Relaxed structures: P2/c ScTaO4(110) on P-4m2 InGaAs2(100) [zincblende (110)]

2 cells of ScTaO4(110) on 3 of InGaAs2(100), with [1-10] along [011]; the film is strained by −0.5% and −2.8% in the plane and +1.8% along its normal. The learned potential PET-MAD placed the film on the substrate, for up to three pairs of terminations. DFT then relaxed up to 6 Å on each side of the interface, with the rest of the substrate held and the rest of the film rigid, and the same atoms of each slab alone.

The interface (36 As, 18 Ga, 18 In, 80 O, 20 Sc and 20 Ta atoms), relaxed in r2SCAN+rVV10:
192
Lattice="4.1287 5.929 0 -8.2574 5.929 0 0 0 57.6" pbc="T T F"
As -0.004 1.472 7.034
As -4.133 7.401 7.034
As -0.004 7.401 7.034
Ga -2.068 2.571 7.803
Ga -6.197 8.5 7.803
Ga -2.068 8.5 7.803
In 0.001 0.029 9.269
In -4.128 5.958 9.269
In 0.001 5.958 9.269
As -2.065 4.346 9.463
As 2.063 4.346 9.463
As -2.065 10.274 9.463
As 0.002 1.565 11.439
As -4.127 7.494 11.439
As 0.002 7.494 11.439
Ga -2.063 2.944 11.505
Ga -6.191 8.873 11.505
Ga -2.063 8.873 11.505
In 0 0 13.54
As -2.064 4.327 13.54
As 2.064 4.327 13.54
In -4.129 5.929 13.54
In 0 5.929 13.54
As -2.064 10.256 13.54
As 0 1.602 15.605
Ga -2.064 2.965 15.605
Ga 2.064 2.965 15.605
As -4.129 7.531 15.605
As 0 7.531 15.605
Ga -2.064 8.893 15.605
In 0 0 17.669
As -2.064 4.327 17.669
As 2.064 4.327 17.669
In -4.129 5.929 17.669
In 0 5.929 17.669
As -2.064 10.256 17.669
As 0 1.602 19.734
Ga -2.064 2.965 19.734
Ga 2.064 2.965 19.734
As -4.129 7.531 19.734
As 0 7.531 19.734
Ga -2.064 8.893 19.734
In 0 0 21.798
As -2.064 4.327 21.798
As 2.064 4.327 21.798
In -4.129 5.929 21.798
In 0 5.929 21.798
As -2.064 10.256 21.798
As 0 1.602 23.862
Ga -2.064 2.965 23.862
Ga 2.064 2.965 23.862
As -4.129 7.531 23.862
As 0 7.531 23.862
Ga -2.064 8.893 23.862
As -2.075 4.322 25.902
As 2.076 4.368 25.887
In -4.143 5.926 25.925
In -0.011 5.935 25.948
As -2.079 10.242 25.929
In 0.016 0.043 25.958
Ga -2.115 2.913 27.918
As 0.043 1.708 28.008
Ga 2.096 3.12 27.997
As -0.019 7.501 28.048
As -4.17 7.577 27.984
Ga -2.059 8.887 27.997
In -4.283 5.675 29.728
In -4.073 11.701 29.79
As -2.105 4.311 29.889
In 0.029 5.687 29.945
As 2.125 4.242 30.143
As -2.124 9.986 30.161
O -7.757 6.053 32.002
O -5.015 7.986 32.025
O -0.652 5.675 32.114
O -3.429 3.103 32.295
Sc -4.24 9.824 32.522
Ta -1.883 4.124 32.637
Ta -6.256 6.864 32.834
Sc -0.243 7.473 32.99
O -0.794 2.748 33.069
O -5.292 5.384 33.24
O -2.202 7.723 33.217
O 2.311 4.457 33.319
O -2.496 4.848 34.292
O -6.76 7.672 34.437
O -3.4 9.766 34.446
O 0.956 6.78 34.476
Ta 1.702 5.03 34.949
Sc -0.462 2.127 34.991
Sc -4.452 5.007 35.01
Ta -2.571 8.071 34.99
O -0.611 8.895 35.087
O 0.05 4.147 35.242
O -4.153 7.083 35.221
O 3.46 6.047 35.31
O -2.1 2.742 36.127
O -6.171 5.619 36.142
O -1.415 6.786 36.053
O -5.541 9.719 36.13
Sc -1.564 4.78 36.352
Sc -5.767 7.697 36.37
Ta 0.419 7.708 36.389
Ta -3.714 10.723 36.378
O 1.153 6.007 36.892
O -2.93 8.983 36.861
O 0.514 2.001 36.974
O -3.569 4.956 36.979
O -0.141 8.253 38.098
O -4.27 11.218 38.098
O -0.79 4.269 38.2
O -4.918 7.234 38.2
Ta -0.033 2.54 38.684
Ta -4.161 5.504 38.684
Sc 1.999 5.502 38.711
Sc -2.13 8.467 38.711
O -1.663 1.616 38.932
O -5.791 4.581 38.932
O 1.793 3.486 38.976
O -2.336 6.451 38.976
O -3.083 4.259 39.818
O -7.212 7.223 39.818
O 0.371 6.129 39.862
O -3.758 9.094 39.862
Ta -1.258 5.203 40.111
Ta -5.387 8.168 40.111
Sc 0.838 8.171 40.085
Sc -3.29 11.136 40.085
O -0.499 3.475 40.594
O -4.628 6.439 40.594
O 2.979 5.422 40.696
O -1.149 8.386 40.696
O -1.806 5.739 41.828
O -5.935 8.703 41.828
O 1.674 7.683 41.93
O -2.455 10.648 41.93
Sc 0.334 2.987 42.441
Sc -3.795 5.952 42.441
Ta 2.431 5.954 42.414
Ta -1.698 8.919 42.414
O 0.128 0.971 42.706
O -4.001 3.936 42.706
O 0.801 5.03 42.662
O -3.328 7.995 42.662
O -0.62 7.673 43.548
O -4.749 10.637 43.548
O -1.294 3.614 43.592
O -5.423 6.579 43.592
Ta -2.923 2.688 43.841
Ta -7.052 5.653 43.841
Sc -0.827 5.656 43.815
Sc -4.955 8.621 43.815
O 1.965 6.889 44.324
O -2.164 9.853 44.324
O 1.314 2.907 44.426
O -2.814 5.871 44.426
O -3.525 3.225 45.537
O -7.653 6.189 45.537
O 0.003 5.146 45.66
O -4.125 8.111 45.66
Ta 0.758 3.421 46.138
Ta -3.371 6.386 46.138
Sc 2.752 6.407 46.176
Sc -1.377 9.371 46.176
O -0.895 2.55 46.393
O -5.024 5.515 46.393
O 2.574 4.393 46.466
O -1.555 7.358 46.466
O -2.291 5.122 47.238
O -6.42 8.086 47.238
O 1.114 7.016 47.288
O -3.014 9.98 47.288
Sc -2.596 3.127 47.501
Sc -6.725 6.091 47.501
Ta -0.488 6.056 47.573
Ta -4.616 9.02 47.573
O -0.403 0.561 48.143
O -4.532 3.526 48.143
O 0.371 4.371 48.121
O -3.758 7.335 48.121
O -1.002 6.484 49.292
O -5.131 9.449 49.292
O -2.118 2.643 49.388
O -6.247 5.607 49.388
Ta -0.955 1.302 49.783
Ta -5.084 4.267 49.783
Sc 1.355 4.078 49.893
Sc -2.774 7.043 49.893
O 0.424 2.359 50.522
O -3.705 5.324 50.522
O 2.17 5.844 50.57
O -1.959 8.809 50.57

The strained slab of P2/c ScTaO4(110) alone (80 O, 20 Sc and 20 Ta atoms), relaxed in r2SCAN+rVV10:
120
Lattice="4.1287 5.929 0 -8.2574 5.929 0 0 0 32" pbc="T T F"
O -3.422 2.879 6.747
O -1.03 5.312 6.687
O -7.55 5.843 6.747
O -5.159 8.277 6.687
Sc -0.206 7.076 7.362
Sc -4.334 10.04 7.362
Ta -2.039 3.934 7.477
Ta -6.168 6.898 7.477
O -0.883 2.592 7.89
O -5.012 5.556 7.89
O 2.161 4.675 7.984
O -1.968 7.64 7.984
O -2.577 4.666 9.118
O 0.765 6.784 9.148
O -6.705 7.63 9.118
O -3.364 9.748 9.148
Ta 1.638 5.1 9.704
Ta -2.49 8.065 9.705
Sc -0.382 2.104 9.764
Sc -4.51 5.068 9.764
O 0.032 4.141 9.98
O 3.438 6.041 10.033
O -4.097 7.106 9.98
O -0.69 9.005 10.033
O -1.431 6.76 10.805
O -5.559 9.725 10.805
O -2.083 2.677 10.877
O -6.212 5.641 10.877
Sc -1.601 4.748 11.094
Sc -5.729 7.712 11.094
Ta 0.39 7.739 11.12
Ta -3.739 10.703 11.12
O 1.151 6.013 11.604
O -2.977 8.978 11.604
O 0.547 2.004 11.727
O -3.582 4.969 11.727
O -0.158 8.253 12.838
O -4.287 11.218 12.838
O -0.807 4.269 12.94
O -4.935 7.234 12.94
Ta -0.05 2.54 13.424
Ta -4.178 5.505 13.424
Sc 1.982 5.502 13.451
Sc -2.147 8.467 13.451
O -1.68 1.617 13.672
O 1.776 3.486 13.715
O -5.808 4.581 13.672
O -2.353 6.451 13.715
O -3.101 4.259 14.558
O 0.354 6.129 14.602
O -7.229 7.223 14.558
O -3.775 9.094 14.602
Sc 0.821 8.171 14.824
Sc -3.307 11.136 14.824
Ta -1.275 5.203 14.851
Ta -5.404 8.168 14.851
O -0.516 3.475 15.334
O -4.645 6.439 15.334
O 2.962 5.422 15.436
O -1.166 8.386 15.436
O -1.823 5.739 16.568
O -5.952 8.703 16.568
O 1.657 7.683 16.67
O -2.472 10.648 16.67
Sc 0.317 2.987 17.181
Sc -3.812 5.952 17.181
Ta 2.414 5.954 17.154
Ta -1.715 8.919 17.154
O 0.111 0.972 17.445
O -4.018 3.936 17.445
O 0.784 5.031 17.402
O -3.345 7.995 17.402
O -1.311 3.615 18.332
O -5.44 6.579 18.332
O -0.637 7.673 18.288
O -4.766 10.637 18.288
Ta -2.94 2.688 18.581
Ta -7.069 5.653 18.581
Sc -0.844 5.656 18.554
Sc -4.972 8.621 18.554
O 1.948 6.889 19.064
O -2.181 9.854 19.064
O 1.297 2.907 19.166
O -2.831 5.871 19.166
O -3.542 3.225 20.276
O -7.67 6.189 20.276
O -0.014 5.146 20.399
O -4.142 8.111 20.399
Ta 0.741 3.421 20.877
Ta -3.388 6.386 20.877
Sc 2.735 6.407 20.916
Sc -1.394 9.371 20.916
O -0.912 2.55 21.132
O -5.041 5.515 21.132
O 2.557 4.394 21.205
O -1.572 7.358 21.205
O -2.308 5.122 21.978
O 1.097 7.016 22.028
O -6.437 8.086 21.978
O -3.031 9.98 22.028
Sc -2.613 3.127 22.24
Sc -6.742 6.091 22.24
Ta -0.505 6.056 22.313
Ta -4.633 9.02 22.313
O -0.42 0.561 22.883
O -4.549 3.526 22.883
O 0.354 4.371 22.861
O -3.775 7.335 22.861
O -1.019 6.484 24.032
O -5.148 9.449 24.032
O -2.135 2.643 24.127
O -6.264 5.607 24.127
Ta -0.972 1.302 24.523
Ta -5.101 4.267 24.523
Sc 1.338 4.078 24.633
Sc -2.791 7.043 24.633
O 0.407 2.36 25.261
O -3.722 5.324 25.261
O 2.153 5.845 25.31
O -1.976 8.809 25.31

The interface (36 As, 18 Ga, 18 In, 80 O, 20 Sc and 20 Ta atoms), relaxed in r2SCAN+rVV10:
192
Lattice="4.1287 5.929 0 -8.2574 5.929 0 0 0 57.6" pbc="T T F"
As -2.07 4.101 7.118
As 2.058 4.101 7.118
As -2.07 10.031 7.118
In -4.135 5.509 7.756
In -0.006 5.509 7.756
In -4.135 11.438 7.756
Ga -2.063 2.978 9.318
Ga 2.066 2.978 9.318
Ga -2.063 8.907 9.318
As 0 1.605 9.365
As -4.128 7.534 9.365
As 0 7.534 9.365
As -2.064 4.307 11.434
As 2.065 4.307 11.434
As -2.064 10.236 11.434
In -4.128 5.923 11.457
In 0.001 5.923 11.457
In -4.128 11.852 11.457
As 0 1.602 13.506
Ga -2.064 2.965 13.506
Ga 2.064 2.965 13.506
As -4.129 7.531 13.506
As 0 7.531 13.506
Ga -2.064 8.893 13.506
In 0 0 15.57
As -2.064 4.327 15.57
As 2.064 4.327 15.57
In -4.129 5.929 15.57
In 0 5.929 15.57
As -2.064 10.256 15.57
As 0 1.602 17.634
Ga -2.064 2.965 17.634
Ga 2.064 2.965 17.634
As -4.129 7.531 17.634
As 0 7.531 17.634
Ga -2.064 8.893 17.634
In 0 0 19.699
As -2.064 4.327 19.699
As 2.064 4.327 19.699
In -4.129 5.929 19.699
In 0 5.929 19.699
As -2.064 10.256 19.699
As 0 1.602 21.763
Ga -2.064 2.965 21.763
Ga 2.064 2.965 21.763
As -4.129 7.531 21.763
As 0 7.531 21.763
Ga -2.064 8.893 21.763
In 0 0 23.828
As -2.064 4.327 23.828
As 2.064 4.327 23.828
In -4.129 5.929 23.828
In 0 5.929 23.828
As -2.064 10.256 23.828
As 0.028 1.613 25.927
Ga -2.078 2.924 25.886
As -4.136 7.512 25.885
As -0.031 7.495 25.915
Ga -6.161 8.914 25.885
Ga -2.089 8.889 25.859
As 2.195 4.44 27.899
In -0.047 5.725 27.857
As -2.114 10.311 27.897
As -2.145 4.243 27.966
In -4.125 5.923 27.962
In 0.054 0.211 28.15
Ga -2.152 8.47 29.47
Ga -6.022 8.863 29.808
As -0.052 7.283 29.934
Ga -2.208 2.749 29.97
As 0.052 1.803 30.243
As -4.133 7.287 30.171
O -5.705 9.523 31.674
O -2.915 3.169 31.777
O -7.119 5.523 32.13
O -1.756 6.711 32.29
Sc -6.562 7.446 32.536
Ta -0.335 7.88 32.563
Sc -2.284 4.867 32.678
Ta -4.576 10.707 32.694
O -1.271 9.355 33.043
O 2.749 6.289 33.079
O -0.449 4.334 33.171
O -4.721 7.305 33.243
O 0.251 7.184 34.206
O 0.857 2.084 34.314
O -4.021 9.96 34.315
O -3.302 5.086 34.393
Ta 0.059 3.809 34.857
Ta -4.09 6.82 34.895
Sc 2.125 6.796 34.931
Sc -2.004 9.76 34.887
O 1.69 4.735 35.118
O -2.441 7.725 35.126
O -1.761 2.882 35.175
O -5.908 5.826 35.195
O -4.476 3.236 36.048
O -1.011 5.111 35.962
O -5.154 8.044 36.046
O 3.779 6.172 36.055
Ta -2.834 4.136 36.299
Ta -6.972 7.078 36.306
Sc -0.821 7.121 36.255
Sc -4.954 10.053 36.287
O 0.523 2.878 36.774
O -3.593 5.857 36.799
O 1.16 6.875 36.888
O -2.964 9.839 36.892
O -2.285 3.595 38.011
O -6.414 6.56 38.011
O 2.492 4.615 38.113
O -1.637 7.579 38.113
Sc -0.297 3.382 38.624
Sc -4.425 6.346 38.624
Ta 1.735 6.344 38.597
Ta -2.394 9.309 38.597
O -0.764 1.339 38.845
O -4.892 4.303 38.845
O -0.09 5.398 38.889
O -4.219 8.362 38.889
O 0.657 7.59 39.731
O -3.472 10.555 39.731
O 1.332 2.755 39.775
O -2.797 5.719 39.775
Sc -3.265 3.677 39.998
Sc -7.394 6.642 39.998
Ta -1.168 6.645 40.024
Ta -5.297 9.61 40.024
O 2.201 5.409 40.508
O -1.928 8.374 40.508
O -1.277 3.463 40.609
O -5.406 6.427 40.609
O -0.62 6.11 41.741
O -4.749 9.075 41.741
O 0.028 1.201 41.844
O -4.1 4.165 41.844
Ta -0.729 2.93 42.328
Ta -4.858 5.894 42.328
Sc 1.368 5.897 42.354
Sc -2.76 8.861 42.354
O -2.554 1.984 42.619
O 0.901 3.853 42.576
O -6.683 4.948 42.619
O -3.227 6.818 42.576
O -1.807 4.176 43.461
O 2.996 5.27 43.505
O -5.935 7.14 43.461
O -1.132 8.234 43.505
Sc -1.6 6.192 43.728
Sc -5.729 9.157 43.728
Ta -3.632 3.231 43.754
Ta -7.761 6.196 43.754
O -0.263 1.995 44.238
O -4.391 4.96 44.238
O 0.388 5.977 44.339
O -3.741 8.942 44.339
O -3.031 2.695 45.45
O -7.159 5.659 45.45
O 1.699 3.738 45.573
O -2.43 6.702 45.573
Sc -1.05 2.478 46.089
Sc -5.178 5.442 46.089
Ta 0.944 5.463 46.051
Ta -3.184 8.427 46.051
O 2.597 6.334 46.306
O -1.532 9.298 46.306
O -0.872 4.49 46.379
O -5 7.455 46.379
O 0.588 1.868 47.202
O -3.541 4.833 47.202
O -0.136 6.727 47.151
O -4.264 9.691 47.151
Sc 0.17 8.722 47.414
Sc -3.959 11.686 47.414
Ta -1.939 5.793 47.486
Ta -6.067 8.757 47.486
O 1.332 4.513 48.034
O -2.797 7.478 48.034
O -2.023 2.394 48.056
O -6.152 5.358 48.056
O -1.425 5.364 49.205
O -5.553 8.329 49.205
O -0.308 0.312 49.301
O -4.437 3.277 49.301
Ta -1.472 1.653 49.696
Ta -5.6 4.617 49.696
Sc 0.347 4.806 49.806
Sc -3.781 7.77 49.806
O 1.278 6.525 50.435
O -2.85 9.489 50.435
O -0.468 3.039 50.483
O -4.597 6.004 50.483
